Relaxed crystal structures

KTlCl4 (I41/a), relaxed in PBE:
{"group": "I4_1/a", "origin": 2, "cell": {"a": 7.086, "c": 15.936}, "sites": [["K", "4a", 0, 0.25, 0.125], ["Tl", "4b", 0, 0.25, 0.625], ["Cl", "16f", 0.1613, 0.0014, 0.7084]]}

KLuF4 (I41/a), relaxed in PBE:
{"group": "I4_1/a", "origin": 2, "cell": {"a": 5.859, "c": 11.025}, "sites": [["K", "4a", 0, 0.25, 0.125], ["Lu", "4b", 0, 0.25, 0.625], ["F", "16f", 0.2219, 0.0421, 0.7336]]}

NaLuF4 (I41/a), relaxed in PBE:
{"group": "I4_1/a", "origin": 2, "cell": {"a": 5.47, "c": 10.685}, "sites": [["Na", "4a", 0, 0.25, 0.125], ["Lu", "4b", 0, 0.25, 0.625], ["F", "16f", 0.2755, 0.0281, 0.7328]]}

KTlF4 (I41/a), relaxed in PBE:
{"group": "I4_1/a", "origin": 2, "cell": {"a": 5.988, "c": 11.695}, "sites": [["K", "4a", 0, 0.25, 0.125], ["Tl", "4b", 0, 0.25, 0.625], ["F", "16f", 0.2042, 0.0308, 0.7246]]}

KAuF4 (I41/a), relaxed in PBE:
{"group": "I4_1/a", "origin": 2, "cell": {"a": 6.206, "c": 11.228}, "sites": [["K", "4a", 0, 0.25, 0.125], ["Au", "4b", 0, 0.25, 0.625], ["F", "16f", 0.1128, -0.0436, 0.6304]]}
